Relaxed point defects in TlTm3V4O16 (P-4m2)

Each is one defect in a periodic cell, named by the atoms that it adds and removes. Nearby atoms may have rearranged, and its site needn't be the most stable one. Unless it was free, the lattice is the bulk crystal's, which may come from another functional.

One interstitial Tm atom (O64Tl4Tm13V16, charge +3), loosely relaxed in r2SCAN:
97
Lattice="7.019 7.019 -6.2566 7.019 -7.019 -6.2566 -7.019 7.019 -6.2566" pbc="T T T"
O 6.835 5.769 -16.839
V 6.84 6.996 -15.64
O 5.716 3.591 -15.165
O 8.349 3.621 -15.184
O 5.717 6.836 -14.38
V 7.039 3.542 -14.08
Tm 3.49 7.05 -14.069
O 3.526 4.83 -13.686
O 10.461 2.231 -13.627
O 3.569 9.231 -13.593
O 3.541 2.176 -13.467
O 7.002 2.211 -12.989
O 7.074 4.815 -12.924
O 0.265 2.093 -12.673
V 10.44 3.539 -12.527
V 3.574 3.594 -12.527
Tl 6.957 6.972 -12.424
O 4.995 -0.218 -12.227
O 11.774 0.102 -12.142
O 2.16 7.034 -12.125
O 9.222 0.012 -12.04
O 4.762 7.019 -11.999
O 2.38 -0.07 -11.898
O 9.161 3.496 -11.414
O 2.215 3.607 -11.408
O 4.847 3.67 -11.389
O 2.254 10.569 -11.389
V 3.852 -0.162 -10.976
V 10.536 0.037 -10.938
Tm 7.02 3.432 -10.945
Tm -0.294 3.815 -10.925
V 3.421 7.054 -10.947
Tm 0.047 10.581 -10.934
Tm 1.671 1.643 -10.775
O 0 5.85 -10.57
O 6.963 1.256 -10.482
O 6.966 -1.448 -10.388
O 7.079 5.593 -10.365
O -0.423 1.435 -10.266
O 0.022 8.511 -10.343
O 3.709 1.319 -10.043
O 10.614 -1.301 -9.895
O 3.418 8.363 -9.857
O 3.786 -1.359 -9.799
O 10.565 1.319 -9.808
O 3.397 5.763 -9.819
V 7.017 -0.068 -9.389
Tm -3.519 3.52 -9.355
V 7.016 6.977 -9.386
V -0.037 7.133 -9.392
Tm 3.537 10.499 -9.365
Tm 3.657 3.691 -9.313
O 1.335 3.272 -9.085
O 8.369 -3.572 -8.858
O 1.45 0.206 -8.866
O 5.763 3.443 -8.908
O 8.364 3.359 -8.921
O -1.291 3.717 -8.87
O 5.765 -3.798 -8.79
O -1.435 7.066 -8.456
O 8.403 -0.046 -8.403
O 5.591 6.995 -8.432
O 5.688 0.006 -8.276
O 1.284 7.033 -8.286
V 0.074 3.468 -7.852
Tm -3.53 6.999 -7.884
Tm 3.524 0.02 -7.829
V 7.077 3.403 -7.818
Tm 3.439 7.064 -7.836
V 7.095 -3.69 -7.746
O 3.454 -2.165 -7.359
O 3.524 2.238 -7.432
O -3.537 4.827 -7.375
O 3.55 4.848 -7.347
O 6.942 -2.301 -6.754
O -0.047 2.166 -6.762
O 0.231 4.747 -6.739
O 7.105 4.735 -6.726
O 7.054 2.15 -6.649
Tl 6.825 6.853 -6.428
Tl 6.986 -0.017 -6.313
V 3.539 3.504 -6.261
Tl 0.101 7.003 -6.287
V -3.461 3.53 -6.243
O 2.145 0.044 -5.951
O 4.744 0.028 -5.79
O 4.853 3.483 -5.172
O 4.709 -3.472 -5.117
O -2.143 3.539 -5.135
O 2.24 3.488 -5.143
V 3.402 0.03 -4.727
Tm 0.042 3.454 -4.686
O 0.058 1.285 -4.211
O 3.383 -1.292 -3.643
O 3.406 1.315 -3.592
Tm 3.551 3.524 -3.165
O 1.281 0.015 -1.96

One interstitial Tm atom (O64Tl4Tm13V16, charge +2, atomic moments summing to 0.9 μB), loosely relaxed in r2SCAN:
97
Lattice="7.019 7.019 -6.2566 7.019 -7.019 -6.2566 -7.019 7.019 -6.2566" pbc="T T T"
O 6.804 5.7 -16.701
V 6.832 6.985 -15.598
Tm 3.503 10.53 -15.616
O 8.357 3.591 -15.181
O 5.709 3.551 -15.146
O 5.695 6.866 -14.336
V 7.045 3.53 -14.079
Tm 3.477 7.045 -14.053
O 3.523 4.826 -13.664
O 10.472 2.224 -13.624
O 3.569 9.226 -13.584
O 3.539 2.168 -13.476
O 7.012 2.211 -12.979
O 7.084 4.815 -12.938
O 0.281 2.295 -12.699
V 10.449 3.533 -12.529
V 3.582 3.579 -12.521
Tl 6.952 6.973 -12.409
O 5.034 -0.221 -12.24
O 11.681 0.075 -12.107
O 2.163 7.033 -12.112
O 9.172 -0.002 -12.045
O 4.757 7.015 -11.978
O 2.479 -0.103 -11.913
O 9.169 3.488 -11.418
O 2.24 3.582 -11.39
O 4.861 3.657 -11.394
O 2.259 10.564 -11.385
V 3.914 -0.15 -10.962
Tm -0.272 3.811 -10.952
V 10.471 0.021 -10.914
Tm 7.029 3.447 -10.94
V 3.418 7.045 -10.931
Tm 0.049 10.567 -10.938
Tm 1.649 1.586 -10.839
O 0.016 5.839 -10.553
O 6.953 1.275 -10.475
O 6.953 -1.43 -10.394
O 7.076 5.603 -10.39
O -0.426 1.394 -10.291
O 0.025 8.501 -10.347
O 3.697 1.335 -10.044
O 10.578 -1.316 -9.861
O 3.794 -1.359 -9.794
O 10.537 1.316 -9.791
O 3.398 5.747 -9.81
O 3.423 8.358 -9.845
V 7.006 -0.051 -9.392
V 7.02 6.993 -9.402
V -0.028 7.127 -9.391
Tm -3.47 10.539 -9.416
Tm 3.645 3.66 -9.323
O 1.33 3.244 -9.104
O 8.375 -3.5 -8.884
O 1.461 0.212 -8.868
O 5.755 3.449 -8.913
O 8.369 3.357 -8.929
O -1.29 3.701 -8.887
O 5.759 -3.743 -8.804
O -1.43 7.062 -8.462
O 8.387 -0.03 -8.396
O 5.607 7.001 -8.425
O 5.663 0.034 -8.306
O 1.299 7.037 -8.295
V 0.076 3.454 -7.871
Tm -3.525 6.988 -7.884
V 7.096 -3.567 -7.763
Tm 3.508 0.018 -7.834
V 7.075 3.376 -7.821
Tm 3.451 7.053 -7.82
O 3.453 -2.168 -7.359
O 3.525 2.229 -7.428
O -3.529 4.818 -7.387
O 3.539 4.835 -7.35
O 6.912 -2.182 -6.75
O -0.047 2.16 -6.775
O 0.24 4.735 -6.761
O 7.118 4.669 -6.722
O 7.047 2.123 -6.639
Tl 6.817 6.871 -6.386
Tl 6.982 0.003 -6.308
V 3.54 3.498 -6.26
Tl 0.097 6.997 -6.298
V -3.461 3.53 -6.245
O 2.146 0.041 -5.948
O 4.741 0.026 -5.796
O 4.851 3.482 -5.167
O 4.717 -3.473 -5.121
O -2.14 3.546 -5.144
O 2.239 3.48 -5.149
V 3.405 0.025 -4.729
Tm 0.044 3.468 -4.694
O 0.041 1.312 -4.229
O 3.403 -1.301 -3.651
O 3.423 1.315 -3.601
Tm -3.472 3.48 -3.107
O 1.318 0.034 -2.05

One interstitial V atom (O64Tl4Tm12V17, charge +5), loosely relaxed in r2SCAN:
97
Lattice="7.019 7.019 -6.2566 7.019 -7.019 -6.2566 -7.019 7.019 -6.2566" pbc="T T T"
O 7.005 5.778 -16.76
Tm 3.487 10.511 -15.605
O 5.665 3.543 -15.173
O 8.301 3.585 -15.168
O 5.623 7.25 -14.855
V 6.986 3.555 -14.078
Tm 3.464 7.054 -14.122
O 3.54 4.77 -13.72
O 10.413 2.207 -13.638
O 3.539 9.199 -13.583
O 3.222 2.023 -13.097
O 6.978 4.86 -12.961
O 0.439 2.052 -12.852
O 6.986 2.246 -12.946
V 10.536 3.495 -12.519
V 3.506 3.646 -12.468
V 3.511 10.509 -12.474
Tl 0.059 6.968 -12.411
O 4.84 6.997 -12.176
O 9.249 -0.078 -12.128
O 2.134 -0.044 -12.071
O 11.822 0.222 -12.058
O 2.252 6.953 -12.087
O 4.842 -0.206 -11.985
V 1.885 1.557 -11.68
O 2.125 3.588 -11.367
O 4.815 3.649 -11.429
O 9.24 3.62 -11.416
O 2.186 10.469 -11.395
V 10.495 0.052 -10.958
Tm 7.073 3.52 -10.969
V 3.574 7.027 -10.989
Tm 0.002 10.54 -10.919
Tm -0.158 3.694 -10.807
V 4.148 -0.02 -10.465
O 7.236 1.284 -10.536
O 0.51 1.484 -10.452
O 7.088 -1.389 -10.369
O 7.029 5.647 -10.427
O -0.082 5.775 -10.446
O 0.013 8.438 -10.4
O 3.189 1.496 -10.301
O 3.258 -1.284 -9.869
O 10.545 -1.271 -9.885
O 3.561 5.726 -9.881
O 3.554 8.334 -9.896
O 10.312 1.318 -9.832
V 7.009 0.004 -9.461
V 0.051 0.056 -9.398
V -0.007 7.113 -9.352
Tm 3.474 10.482 -9.371
Tm 3.511 3.617 -9.318
O 5.225 0.168 -9.013
O 5.707 3.37 -8.992
O 8.372 -3.461 -8.878
O 8.319 3.403 -8.93
O -1.321 3.515 -8.884
O 1.29 3.64 -8.862
O 5.76 -3.699 -8.812
O 1.389 7.039 -8.392
O 5.667 7.027 -8.378
O 1.263 -0.082 -8.201
O 8.173 -0.047 -8.22
O -1.321 7.129 -8.241
V 6.995 3.341 -7.867
Tm 3.51 7.051 -7.866
V 7.096 -3.607 -7.785
V -0.011 3.55 -7.761
Tm -3.463 6.899 -7.796
Tm 3.378 -0.059 -7.566
O 3.462 2.192 -7.467
O 3.631 -2.215 -7.383
O -3.56 4.779 -7.355
O 3.598 4.826 -7.364
O 6.94 2.046 -6.76
O 6.95 -2.292 -6.7
O 0.019 2.218 -6.671
O 7.004 4.618 -6.689
O -0.049 4.847 -6.635
Tl 6.763 6.694 -6.44
V 3.508 3.478 -6.304
Tl 0.093 7.053 -6.348
Tl 0.004 0.019 -6.192
O 4.837 0.05 -5.839
O 2.25 0.004 -5.654
O 2.208 3.515 -5.186
O 4.81 3.451 -5.19
O 4.82 -3.664 -5.146
O -2.215 3.569 -5.071
Tm -0.008 3.469 -4.677
V 3.604 0.042 -4.591
O 0.105 1.336 -4.153
O 3.656 -1.306 -3.56
O 3.557 1.316 -3.441
Tm 3.525 3.57 -3.28
V 0.06 -0.028 -3.133
O 1.377 -0.113 -2.035

One interstitial V atom (O64Tl4Tm12V17, charge +4, atomic moments summing to 0.9 μB), loosely relaxed in r2SCAN:
97
Lattice="7.019 7.019 -6.2566 7.019 -7.019 -6.2566 -7.019 7.019 -6.2566" pbc="T T T"
O 6.993 5.77 -16.756
Tm 3.482 10.51 -15.609
O 5.667 3.538 -15.173
O 8.302 3.579 -15.168
O 5.618 7.251 -14.835
V 6.986 3.549 -14.079
Tm 3.474 7.051 -14.122
O 3.547 4.785 -13.711
O 10.415 2.203 -13.638
O 3.529 9.201 -13.581
O 3.28 2.066 -13.185
O 6.983 2.237 -12.952
O 6.97 4.847 -12.953
V 10.521 3.493 -12.518
V 3.53 3.631 -12.479
V 3.507 10.515 -12.478
Tl 0.054 6.974 -12.417
O 4.841 6.994 -12.171
O 2.178 -0.063 -12.103
O 9.239 -0.085 -12.129
O 11.809 0.194 -12.061
O 2.25 6.957 -12.082
O 4.852 -0.162 -12.001
V 1.911 1.553 -11.696
O 2.141 3.556 -11.375
O 4.825 3.621 -11.411
O 9.223 3.609 -11.418
O 2.183 10.487 -11.397
V 10.487 0.042 -10.96
Tm 7.06 3.518 -10.96
V 3.574 7.021 -10.986
Tm -0.005 10.551 -10.929
Tm -0.159 3.659 -10.821
V 4.17 -0.006 -10.46
O 7.235 1.29 -10.536
O 7.076 -1.384 -10.377
O 0.449 1.471 -10.429
O 7.022 5.644 -10.424
O -0.064 5.751 -10.44
O 0.017 8.432 -10.406
O 3.218 1.449 -10.205
O 10.536 -1.28 -9.882
O 3.565 5.719 -9.879
O 3.56 8.33 -9.894
O 3.309 -1.292 -9.843
O 10.315 1.316 -9.837
V 7.018 0.009 -9.457
V 0.043 0.066 -9.4
V 0.006 7.098 -9.362
Tm 3.476 10.484 -9.373
Tm 3.509 3.6 -9.32
O 5.261 0.171 -8.982
O 5.701 3.374 -8.977
O 8.358 -3.462 -8.883
O 8.314 3.424 -8.922
O -1.326 3.508 -8.888
O 1.294 3.642 -8.862
O 5.745 -3.692 -8.821
O 1.397 7.037 -8.393
O 5.682 7.023 -8.353
O -1.318 7.114 -8.264
O 1.258 -0.102 -8.196
O 8.189 -0.04 -8.223
V 6.991 3.369 -7.851
Tm 3.522 7.04 -7.858
V 7.08 -3.599 -7.785
V -0.013 3.547 -7.771
Tm -3.461 6.914 -7.798
Tm 3.367 -0.052 -7.602
O 3.616 -2.213 -7.373
O 3.461 2.191 -7.446
O -3.546 4.781 -7.364
O 3.581 4.821 -7.362
O 6.936 -2.278 -6.699
O 6.951 2.073 -6.739
O 0.023 2.217 -6.68
O 6.983 4.658 -6.697
O 7.378 -4.934 -6.588
O -0.057 4.84 -6.637
Tl 6.816 6.756 -6.394
Tl 0.084 7.045 -6.352
V 3.502 3.483 -6.293
Tl 0.007 0.014 -6.202
O 4.836 0.045 -5.854
O 2.245 0.002 -5.665
O 2.202 3.515 -5.173
O 4.803 3.458 -5.179
O 4.801 -3.654 -5.139
O -2.216 3.564 -5.08
Tm -0.011 3.47 -4.676
V 3.603 0.036 -4.607
O 0.076 1.334 -4.165
O 3.654 -1.31 -3.574
O 3.569 1.316 -3.467
Tm 3.517 3.562 -3.253
V 0.051 -0.027 -3.134
O 1.393 -0.08 -2.073

One interstitial Tl atom (O64Tl5Tm12V16, charge +3), loosely relaxed in r2SCAN:
97
Lattice="7.019 7.019 -6.2566 7.019 -7.019 -6.2566 -7.019 7.019 -6.2566" pbc="T T T"
O 6.935 5.821 -16.844
V 6.872 7.002 -15.607
O 5.712 3.637 -15.166
O 8.34 3.622 -15.172
O 5.693 6.749 -14.433
V 7.026 3.562 -14.073
Tm 3.485 7.054 -14.068
O 3.517 4.822 -13.657
O 10.494 2.227 -13.622
O 3.575 9.235 -13.597
O 3.567 2.173 -13.5
O 6.972 2.225 -12.992
O 7.071 4.828 -12.905
V 10.449 3.535 -12.522
V 3.555 3.564 -12.53
Tl 6.977 6.993 -12.438
O 4.965 -0.233 -12.157
O 11.799 0.058 -12.119
O 2.175 7.036 -12.114
O 2.331 -0.071 -11.972
O 9.235 0.045 -12.041
O 4.778 7.024 -12.02
O 9.162 3.477 -11.414
O 2.153 3.589 -11.429
O 4.814 3.636 -11.38
O 2.237 10.549 -11.385
V 3.782 -0.131 -10.969
V 10.546 0.031 -10.935
Tm 7.014 3.446 -10.943
Tm -0.262 3.807 -10.928
V 3.446 7.049 -10.949
Tm 0.036 10.597 -10.926
Tl 1.666 1.629 -10.698
O 0.008 5.86 -10.557
O 6.956 1.266 -10.496
O 6.996 -1.438 -10.364
O 7.083 5.6 -10.365
O -0.004 8.524 -10.323
O -0.415 1.512 -10.174
O 3.744 1.329 -9.954
O 10.569 -1.303 -9.881
O 3.442 8.356 -9.856
O 3.715 -1.351 -9.825
O 10.612 1.318 -9.807
O 3.422 5.751 -9.829
V 7.019 -0.05 -9.388
Tm -3.519 3.52 -9.357
V 7.016 6.99 -9.4
V -0.03 7.139 -9.378
Tm 3.524 10.496 -9.365
Tm 3.645 3.678 -9.287
O 1.338 3.385 -9.014
O 8.358 3.362 -8.915
O 5.76 3.463 -8.902
O -1.306 3.777 -8.867
O 5.744 -3.733 -8.839
O 8.361 -3.579 -8.843
O 1.418 0.143 -8.654
O 8.397 0 -8.385
O 5.601 6.998 -8.429
O -1.407 7.054 -8.4
O 5.684 0.008 -8.289
O 1.307 7.049 -8.296
Tm -3.522 6.994 -7.892
V 7.053 -3.648 -7.764
Tm 3.544 0.016 -7.791
V 7.073 3.416 -7.81
V 0.039 3.519 -7.831
Tm 3.456 7.063 -7.828
O 3.451 -2.172 -7.361
O 3.525 2.24 -7.402
O -3.56 4.833 -7.363
O 3.535 4.851 -7.337
O 6.93 -2.264 -6.754
O -0.086 2.185 -6.777
O 0.191 4.781 -6.692
O 7.106 4.75 -6.721
O 7.035 2.164 -6.637
O 7.151 -4.9 -6.473
Tl 6.869 6.885 -6.441
Tl 6.999 -0.003 -6.303
Tl 0.098 7.027 -6.283
V -3.477 3.53 -6.24
V 3.526 3.514 -6.243
O 2.162 0.051 -5.911
O 4.764 0.015 -5.788
O 4.844 3.51 -5.157
O 4.716 -3.45 -5.113
O 2.226 3.483 -5.129
O -2.162 3.554 -5.134
V 3.429 0.027 -4.712
Tm 0.023 3.469 -4.676
O 0.036 1.296 -4.23
O 3.398 -1.293 -3.627
O 3.448 1.318 -3.588
Tm 3.539 3.525 -3.156
O 1.3 0.045 -2.003

One interstitial Tl atom (O64Tl5Tm12V16, charge +1), loosely relaxed in r2SCAN:
97
Lattice="7.019 7.019 -6.2566 7.019 -7.019 -6.2566 -7.019 7.019 -6.2566" pbc="T T T"
O 6.988 5.799 -16.701
O 5.667 3.588 -15.161
O 8.309 3.639 -15.142
O 5.645 7.018 -14.554
V 6.984 3.604 -14.06
Tm 3.502 7.025 -14.062
O 3.596 4.816 -13.662
O 10.516 2.197 -13.632
O 3.493 9.177 -13.579
O 3.473 2.148 -13.467
O 6.984 2.279 -12.982
O 6.977 4.872 -12.892
Tl 7.099 0.051 -12.521
V 10.475 3.481 -12.486
V 3.559 3.586 -12.507
Tl 0.04 7.072 -12.51
V 3.484 10.508 -12.509
O 5.018 -0.026 -12.135
O 9.179 0.011 -12.071
O 11.696 -0.032 -12.074
O 2.26 6.974 -12.051
Tl 1.619 1.462 -11.966
O 4.857 6.977 -12.046
O 9.168 3.45 -11.39
O 2.153 3.62 -11.446
O 4.815 3.579 -11.373
O 2.191 10.525 -11.37
V 3.819 -0.216 -10.897
V 10.445 -0.017 -10.911
Tm 7.016 3.519 -10.927
Tm -0.196 3.735 -10.88
V 3.556 6.99 -10.931
Tm -0.006 10.599 -10.904
O 7.079 1.356 -10.478
O 0.045 5.81 -10.473
O 7.131 5.652 -10.357
O 0.061 8.502 -10.359
O 7.024 -1.365 -10.329
O 0.017 1.556 -10.176
O 3.359 1.273 -10.101
O 10.453 -1.342 -9.848
O 10.523 1.291 -9.818
O 3.532 5.678 -9.824
O 3.545 8.313 -9.849
O 3.823 -1.377 -9.657
V 7.031 0.043 -9.373
Tm 10.502 3.481 -9.367
V 0.051 7.127 -9.375
Tm 3.473 10.482 -9.364
V -0.01 0.075 -9.303
Tm 3.488 3.504 -9.346
O 5.666 -3.444 -8.989
O 5.677 3.412 -8.922
O 8.314 3.434 -8.89
O 1.302 3.647 -8.913
O -1.337 3.656 -8.885
O 8.324 -3.525 -8.809
O 5.641 0.177 -8.39
O 5.702 6.997 -8.354
O -1.319 7.061 -8.378
O 1.367 -0.044 -8.29
O 8.373 0.049 -8.301
O 1.389 7.069 -8.31
Tm -3.396 6.876 -7.862
V 6.916 -3.34 -7.838
Tm 3.525 -0.02 -7.765
V 6.987 3.379 -7.829
V 0.001 3.57 -7.807
Tm 3.514 7.017 -7.832
O 3.473 2.198 -7.418
O -3.492 4.73 -7.447
O 3.449 -2.197 -7.266
O 3.513 4.805 -7.337
O 6.705 -4.563 -6.682
O 6.902 -2.04 -6.691
O 0.001 2.233 -6.729
O 6.968 4.661 -6.701
O 7.015 2.144 -6.632
O 0.028 4.833 -6.646
V 3.491 3.479 -6.256
Tl 6.768 6.777 -6.337
Tl 0.03 0.041 -6.225
O 4.821 0.023 -5.81
O 2.225 0.052 -5.776
O -4.426 6.361 -5.709
O -2.209 3.513 -5.185
O 4.804 3.483 -5.158
O 4.729 -3.498 -5.072
O 2.195 3.474 -5.127
V 3.537 0.013 -4.671
Tm -0.015 3.528 -4.685
O 0.015 1.358 -4.207
O 3.531 -1.331 -3.609
O 3.576 1.301 -3.544
Tm 3.474 3.487 -3.158
V 0.084 0.025 -3.126
O 1.446 0.092 -2.096

One interstitial Tl atom (O64Tl5Tm12V16, charge +2, atomic moments summing to 0.9 μB), loosely relaxed in r2SCAN:
97
Lattice="7.019 7.019 -6.2566 7.019 -7.019 -6.2566 -7.019 7.019 -6.2566" pbc="T T T"
O 6.96 5.79 -16.752
O 5.677 3.588 -15.155
O 8.311 3.648 -15.144
O 5.672 7.089 -14.603
V 6.992 3.609 -14.054
Tm 3.509 7.04 -14.075
O 3.622 4.829 -13.664
O 10.498 2.206 -13.634
O 3.498 9.185 -13.585
O 3.468 2.157 -13.454
O 6.992 2.284 -12.974
O 6.979 4.884 -12.889
Tl 7.071 0.056 -12.518
V 10.482 3.491 -12.492
V 3.576 3.612 -12.502
Tl 0.036 7.029 -12.514
V 3.5 10.502 -12.498
O 4.976 -0.056 -12.111
O 9.156 -0.009 -12.063
O 11.677 0.056 -12.088
O 2.259 6.969 -12.063
O 4.86 6.992 -12.055
O 2.473 -0.504 -11.988
Tl 1.649 1.519 -11.994
O 9.179 3.478 -11.394
O 2.161 3.641 -11.438
O 4.828 3.605 -11.371
O 2.207 10.542 -11.365
V 3.773 -0.169 -10.891
V 10.428 0.002 -10.914
Tm 7.032 3.511 -10.92
Tm -0.191 3.735 -10.854
V 3.552 7 -10.94
Tm 0.009 10.576 -10.903
O 7.056 1.334 -10.481
O 0.013 5.817 -10.487
O 7.011 -1.387 -10.327
O 0.12 1.536 -10.287
O 7.172 5.649 -10.315
O 0.053 8.497 -10.344
O 3.409 1.305 -10.059
O 10.485 -1.327 -9.857
O 3.515 8.32 -9.857
O 10.48 1.304 -9.818
O 3.519 5.691 -9.832
O 3.794 -1.365 -9.701
V 7.027 0.018 -9.371
V 0.014 0.068 -9.353
Tm 10.504 3.49 -9.363
V 0.024 7.124 -9.368
Tm 3.476 10.483 -9.36
Tm 3.502 3.533 -9.322
O 5.685 -3.499 -8.952
O 5.692 3.398 -8.914
O 8.325 3.393 -8.899
O -1.332 3.618 -8.881
O 1.301 3.648 -8.909
O 8.343 -3.505 -8.808
O 5.646 0.136 -8.368
O 5.654 6.988 -8.388
O -1.34 7.074 -8.357
O 1.38 -0.075 -8.349
O 8.374 0.014 -8.305
O 1.36 7.054 -8.307
Tm -3.425 6.884 -7.875
V 6.951 -3.401 -7.832
Tm 3.531 -0.011 -7.759
V 7.007 3.337 -7.831
V 0.006 3.566 -7.795
Tm 3.476 7.03 -7.841
O 3.472 2.207 -7.405
O -3.495 4.75 -7.409
O 3.475 -2.194 -7.287
O 3.536 4.819 -7.332
O 6.823 -4.682 -6.66
O 6.898 -2.108 -6.696
O 0.03 2.229 -6.716
O 7.021 4.625 -6.701
O 7.027 2.105 -6.634
O 0.015 4.836 -6.646
Tl 6.699 6.712 -6.371
V 3.501 3.491 -6.25
Tl 0.023 0.041 -6.231
O 2.214 0.046 -5.802
O 4.81 0.028 -5.792
O -2.196 3.497 -5.167
O 4.816 3.48 -5.153
O 4.746 -3.512 -5.085
O 2.205 3.493 -5.122
V 3.511 0.017 -4.675
Tm -0.007 3.52 -4.688
O 0.04 1.347 -4.186
O 3.497 -1.321 -3.6
O 3.523 1.302 -3.541
Tm 3.503 3.501 -3.171
V 0.074 0.024 -3.101
O 1.38 0.123 -1.964

O in place of one Tm atom (O65Tl4Tm11V16, charge +1, atomic moments summing to 1.7 μB), loosely relaxed in r2SCAN:
96
Lattice="7.019 7.019 -6.2566 7.019 -7.019 -6.2566 -7.019 7.019 -6.2566" pbc="T T T"
O 7.021 5.592 -16.598
Tm 3.463 10.511 -15.541
O 5.718 3.512 -15.159
O 8.359 3.527 -15.142
O 5.648 7.145 -14.681
V 7.032 3.542 -14.068
Tm 3.501 6.984 -14.105
O 3.538 2.183 -13.652
O 10.499 2.185 -13.661
O 3.503 4.813 -13.668
O 3.481 9.208 -13.621
O 7.062 2.227 -12.97
O 7.032 4.837 -12.916
V 10.545 3.47 -12.591
Tl 7.029 0.015 -12.522
V 3.539 3.503 -12.526
Tl 0.026 7.085 -12.454
V 3.482 10.517 -12.512
Tl 0.022 13.973 -12.473
O 2.218 -0.054 -12.083
O 4.821 -0.026 -12.077
O 9.246 0.001 -12.106
O 11.856 -0.014 -12.08
O 2.24 7.008 -12.072
O 4.853 7.003 -12.114
O -0.724 3.063 -11.539
O 2.257 3.495 -11.465
O 4.853 3.514 -11.394
O 9.314 3.513 -11.442
O 2.184 10.509 -11.392
V 3.518 -0.021 -10.955
V 10.537 -0.003 -10.968
V 3.556 7.008 -10.972
Tm 7.001 3.512 -10.935
Tm -0.022 10.498 -10.924
O 0.19 1.209 -10.598
O 7.029 1.341 -10.513
O -0.01 5.673 -10.49
O 0.008 8.384 -10.397
O 7.075 -1.379 -10.349
O 7.044 5.653 -10.315
O 10.517 -1.311 -9.87
O 3.5 1.297 -9.872
O 10.545 1.344 -9.915
O 3.575 5.708 -9.857
O 3.546 8.326 -9.886
O 3.51 -1.322 -9.842
Tm 3.499 3.499 -9.465
Tm 3.486 10.524 -9.466
V 0.028 -0.02 -9.382
V 7.035 0.036 -9.385
V 0.005 6.975 -9.403
Tm -3.493 10.512 -9.37
O 5.689 -3.437 -8.963
O 8.316 -3.629 -8.861
O 5.683 3.474 -8.898
O 8.302 3.471 -8.933
O -1.404 3.521 -8.771
O 1.364 3.558 -8.828
O 5.661 0.104 -8.373
O 1.377 6.942 -8.367
O 1.347 -0.013 -8.288
O 8.39 0.146 -8.349
O -1.348 6.952 -8.342
O 5.678 7.141 -8.297
V 6.976 -3.374 -7.868
Tm 3.514 6.948 -7.855
Tm 3.526 0.032 -7.848
V 6.996 3.494 -7.821
V -0.019 3.554 -7.809
Tm -3.493 7.031 -7.833
O 3.547 -2.226 -7.366
O 3.464 2.19 -7.371
O -3.582 4.807 -7.357
O 3.528 4.801 -7.359
O 7.032 -1.965 -7.028
O 0.018 2.237 -6.705
O 7.008 2.214 -6.673
O -0.009 4.839 -6.654
O 7.009 4.801 -6.698
O 6.456 -4.614 -6.514
V 3.495 3.493 -6.254
Tl 0.025 0.024 -6.242
O 2.217 -0.032 -5.813
O 4.821 -0.037 -5.835
O -2.212 3.512 -5.173
O 4.809 3.477 -5.152
O 4.98 -3.576 -5.13
O 2.197 3.511 -5.129
V 3.524 -0.038 -4.699
Tm 0.005 3.521 -4.715
O -0.005 1.346 -4.217
O 3.504 -1.366 -3.615
O 3.52 1.281 -3.616
V 0.006 0.041 -3.099
O 1.334 0.135 -2.007

O in place of one Tm atom (O65Tl4Tm11V16, charge -1), loosely relaxed in r2SCAN:
96
Lattice="7.019 7.019 -6.2566 7.019 -7.019 -6.2566 -7.019 7.019 -6.2566" pbc="T T T"
O 7.022 5.589 -16.637
V 7.046 6.971 -15.619
Tm 3.546 10.49 -15.556
O 5.716 3.541 -15.133
O 8.37 3.555 -15.129
O 5.67 7.03 -14.563
V 7.04 3.546 -14.055
Tm 3.52 6.978 -14.1
O 10.491 2.188 -13.707
O 3.467 4.802 -13.675
O 3.559 2.169 -13.641
O 3.492 9.198 -13.605
O 7.061 2.218 -12.973
O 7.056 4.831 -12.895
V 10.518 3.457 -12.596
V 3.548 3.497 -12.525
Tl -0.025 7.066 -12.47
V 3.492 10.512 -12.512
Tl 0.013 0.005 -12.412
O 2.214 -0.02 -12.063
O 4.81 -0.048 -12.076
O 9.245 0.03 -12.082
O 11.846 -0.021 -12.095
O 2.198 7.034 -12.11
O 4.8 6.966 -12.067
O -0.741 3.318 -11.713
O 2.276 3.458 -11.459
O 4.865 3.542 -11.405
O 9.283 3.475 -11.445
O 2.196 10.511 -11.387
V 10.547 -0.011 -10.961
V 3.485 7.001 -10.971
V 3.523 -0.015 -10.946
Tm 7.01 3.506 -10.923
Tm -0.008 10.524 -10.931
O -0.048 5.789 -10.568
O 0.07 1.21 -10.459
O 6.952 1.326 -10.528
O 7.114 -1.386 -10.353
O 7.052 5.644 -10.311
O -0.012 8.448 -10.343
O 10.526 -1.334 -9.88
O 3.551 1.299 -9.857
O 10.588 1.308 -9.879
O 3.488 5.701 -9.854
O 3.498 8.33 -9.899
O 3.521 -1.321 -9.84
Tm 3.509 10.522 -9.452
V 7.053 0.03 -9.395
Tm 3.457 3.501 -9.439
V -0.031 7.009 -9.411
Tm -3.492 10.499 -9.368
O 8.32 -3.743 -8.918
O 5.703 -3.38 -8.95
O 5.698 3.488 -8.894
O 8.331 3.46 -8.928
O 1.4 3.539 -8.76
O -1.397 3.559 -8.772
O 8.442 0.232 -8.448
O 1.398 -0.026 -8.312
O 5.706 0.067 -8.313
O 1.34 6.948 -8.347
O -1.392 6.96 -8.344
O 5.624 7.102 -8.333
V 7.03 -3.376 -7.887
Tm 3.475 6.96 -7.855
Tm 3.535 0.03 -7.836
V 0.004 3.539 -7.841
V 7.019 3.509 -7.82
Tm -3.526 7.019 -7.828
O 3.573 -2.214 -7.344
O 3.542 2.181 -7.347
O -3.59 4.806 -7.349
O 3.56 4.813 -7.339
O 7.305 -1.917 -7.18
O -0.001 2.226 -6.684
O 7.015 2.227 -6.663
O 7.034 4.832 -6.721
O 6.59 -4.625 -6.559
O 0.005 4.825 -6.638
Tl -0.015 0.044 -6.283
V 3.523 3.494 -6.251
Tl 0.003 7.003 -6.301
O 2.184 -0.023 -5.805
O 4.779 -0.035 -5.827
O 4.89 -3.778 -5.173
O -2.214 3.514 -5.153
O 2.217 3.496 -5.135
O 4.823 3.486 -5.127
V 3.485 -0.045 -4.692
Tm 0.011 3.502 -4.735
O -0.058 1.332 -4.213
O 3.462 -1.375 -3.612
O 3.498 1.273 -3.606
V -0.027 0.031 -3.093
O 1.294 0.154 -1.983
